KGaOSe (Pmm2)

The formula and the starting structure were drawn at random, so another structure may well be more stable.

PBEsol: plane-wave DFT (Quantum ESPRESSO), gave the structure
MACE-MPA-0: machine-learned potential, relaxed for itself

Computing times, on virtual CPUs of a shared server
Method | k-points | One run
PBEsol (Quantum ESPRESSO) | 12×10×6 | 2.5 min on 4 CPUs
SCAN (VASP) | 12×10×6 | not given
MACE-MPA-0 | n/a | under 1 s on 1 CPU
One run is the wall time to compute the 4-atom cell from scratch, at fixed geometry with those k-points, plus any analysis of its bands, orbitals and charges, which differs between methods.

A machine-learned potential finds that this structure, once disturbed, distorts and gains at least 44 meV per atom. The density of states is a broadened average over interpolated bands, and can be 20% or more from the value at the Fermi level itself. The Fermi velocity is from interpolated bands, which at times puts it 10 to 20% too low.

The crystal is orthorhombic (Pmm2). Its primitive cell in JSON:
{"lattice_angstrom": [[3.3194, 0.0, 0.0], [0.0, 3.9411, 0.0], [0.0, 0.0, 6.7258]], "species": ["O", "K", "Ga", "Se"], "fractional": [[0.5, 0.0, 0.818], [0.5, 0.5, 0.5732], [0.0, 0.0, 0.9655], [0.0, 0.5, 0.1732]]}

Property | PBEsol | MACE-MPA-0
Formation energy (eV/atom) | −1.151 | −1.259
Volume per atom (Å³) | 22.00 | 22.61
Density of states at E_F (states/eV per atom) | 0.21 | n/a
Mean Fermi velocity (10⁵ m/s) | 4.0 | n/a

It has no band gap in PBEsol, and the states at the Fermi level are mainly Se p.

At 0 K, MACE-MPA-0 finds almost no stiffness against one strain.